Relaxed point defects in Y12LuMg45 (R3m)

Each is one defect in a periodic cell, named by the atoms that it adds and removes. Nearby atoms may have rearranged, and its site needn't be the most stable one. Unless it was free, the lattice is the bulk crystal's, which may come from another functional.

One interstitial H atom (HLuMg45Y12), relaxed in r2SCAN with the lattice free:
59
Lattice="5.0439 8.7362 0 5.0438 -8.7362 0 0 23.2965 -16.4606" pbc="T T T"
Mg 2.528 18.93 -16.454
Mg 7.567 18.93 -16.454
Mg 5.047 23.295 -16.454
Mg 5.047 26.209 -15.294
Mg 5.047 18.479 -15.061
Mg 3.397 21.338 -15.061
Mg 6.698 21.338 -15.061
Y 3.151 15.656 -14.91
Y 0.004 21.107 -14.91
Y 1.9 24.392 -14.91
H 5.047 14.561 -14.393
Mg 2.417 18.867 -13.328
Mg 7.677 18.867 -13.328
Mg 5.047 23.422 -13.328
Mg 5.047 20.385 -12.408
Mg 5.047 8.737 -12.322
Lu 5.047 14.561 -12.285
Mg 5.047 17.552 -12.287
Mg 2.594 21.802 -12.287
Mg 7.501 21.802 -12.287
Mg 5.047 11.515 -11.349
Mg 2.41 16.084 -11.349
Mg 7.685 16.084 -11.349
Y 5.047 5.154 -9.782
Y 1.945 10.528 -9.782
Y 8.15 10.528 -9.782
Mg 3.395 13.607 -9.574
Mg 6.7 13.607 -9.574
Mg 5.047 16.469 -9.574
Mg 5.047 8.737 -9.371
Mg 2.523 7.28 -8.207
Mg 7.571 7.28 -8.207
Mg 5.047 11.651 -8.207
Mg 5.047 14.561 -7.055
Mg 5.047 6.847 -6.825
Mg 3.411 9.682 -6.825
Mg 6.684 9.682 -6.825
Y 5.047 0.659 -6.604
Y 3.096 4.04 -6.604
Y 6.999 4.04 -6.604
Mg 2.427 7.224 -5.089
Mg 7.668 7.224 -5.089
Mg 5.047 11.763 -5.089
Mg 5.047 8.737 -4.175
Mg 5.047 -2.912 -4.086
Mg 2.529 1.459 -4.105
Mg 7.565 1.459 -4.105
Mg 5.047 5.82 -4.105
Mg 5.047 2.913 -4.039
Mg 5.047 -0.106 -3.11
Mg 2.434 4.422 -3.11
Mg 7.661 4.422 -3.11
Y 1.976 -1.138 -1.614
Y 0.004 2.278 -1.614
Y 3.075 7.598 -1.614
Mg 3.422 1.974 -1.383
Mg 6.672 1.974 -1.383
Mg 5.047 4.789 -1.383
Mg 5.047 -2.912 -1.133
